Relaxed crystal structures

Y2BiSe (P63/mmc), relaxed in r2SCAN:
{"group": "P6_3/mmc", "cell": {"a": 4.252, "c": 14.207}, "sites": [["Y", "4f", "1/3", "2/3", 0.1134], ["Bi", "2d", "1/3", "2/3", 0.75], ["Se", "2a", 0, 0, 0]]}

Y2BiSe (P63/mmc), relaxed in r2SCAN:
{"group": "P6_3/mmc", "cell": {"a": 4.244, "c": 14.481}, "sites": [["Y", "4f", "1/3", "2/3", 0.127], ["Se", "2d", "1/3", "2/3", 0.75], ["Bi", "2a", 0, 0, 0]]}

La2BiS (P63/mmc), relaxed in r2SCAN:
{"group": "P6_3/mmc", "cell": {"a": 4.417, "c": 14.822}, "sites": [["La", "4f", "1/3", "2/3", 0.1094], ["Bi", "2d", "1/3", "2/3", 0.75], ["S", "2a", 0, 0, 0]]}

La2BiS (R-3m), relaxed in r2SCAN:
{"group": "R-3m", "cell": {"a": 4.44, "c": 21.744}, "sites": [["La", "6c", 0, 0, 0.2586], ["Bi", "3b", 0, 0, 0.5], ["S", "3a", 0, 0, 0]]}

Y2BiSe (P63/mmc), relaxed in r2SCAN:
{"group": "P6_3/mmc", "cell": {"a": 4.263, "c": 28.176}, "sites": [["Bi", "2a", 0, 0, 0], ["Y", "4f", "1/3", "2/3", 0.0669], ["Se", "4f", "1/3", "2/3", 0.6244], ["Y", "4e", 0, 0, 0.1812], ["Bi", "2c", "1/3", "2/3", 0.25]]}

Y2BiCl (P63/mmc), relaxed in r2SCAN:
{"group": "P6_3/mmc", "cell": {"a": 4.243, "c": 13.604}, "sites": [["Y", "4f", "1/3", "2/3", 0.1075], ["Bi", "2d", "1/3", "2/3", 0.75], ["Cl", "2a", 0, 0, 0]]}

Ca2BiCl (P63/mmc), relaxed in r2SCAN:
{"group": "P6_3/mmc", "cell": {"a": 4.51, "c": 14.143}, "sites": [["Ca", "4f", "1/3", "2/3", 0.1266], ["Bi", "2d", "1/3", "2/3", 0.75], ["Cl", "2a", 0, 0, 0]]}

Y2ScBi2Te (P63/mmc), relaxed in r2SCAN:
{"group": "P6_3/mmc", "cell": {"a": 4.37, "c": 21.471}, "sites": [["Sc", "2a", 0, 0, 0], ["Bi", "4f", "1/3", "2/3", 0.0768], ["Y", "4f", "1/3", "2/3", 0.6591], ["Te", "2b", 0, 0, 0.25]]}

Y2ZrBi2Se (P63/mmc), relaxed in r2SCAN:
{"group": "P6_3/mmc", "cell": {"a": 4.149, "c": 22.112}, "sites": [["Se", "2a", 0, 0, 0], ["Y", "4f", "1/3", "2/3", 0.0748], ["Bi", "4f", "1/3", "2/3", 0.6659], ["Zr", "2c", "1/3", "2/3", 0.25]]}

LaY2Bi2SeF (P63/mmc), relaxed in r2SCAN:
{"group": "P6_3/mmc", "cell": {"a": 4.329, "c": 23.458}, "sites": [["Se", "2a", 0, 0, 0], ["Y", "4f", "1/3", "2/3", 0.0746], ["Bi", "4f", "1/3", "2/3", 0.6494], ["La", "2b", 0, 0, 0.25], ["F", "2c", "1/3", "2/3", 0.25]]}

YSc2Bi2Te (P63/mmc), relaxed in r2SCAN:
{"group": "P6_3/mmc", "cell": {"a": 4.303, "c": 21.073}, "sites": [["Y", "2a", 0, 0, 0], ["Bi", "4f", "1/3", "2/3", 0.0901], ["Sc", "4f", "1/3", "2/3", 0.6663], ["Te", "2b", 0, 0, 0.25]]}

Sc2BiTe (P-6m2), relaxed in r2SCAN:
{"group": "P-6m2", "cell": {"a": 4.24, "c": 6.874}, "sites": [["Sc", "2g", 0, 0, 0.248], ["Bi", "1c", "1/3", "2/3", 0], ["Te", "1f", "2/3", "1/3", 0.5]]}
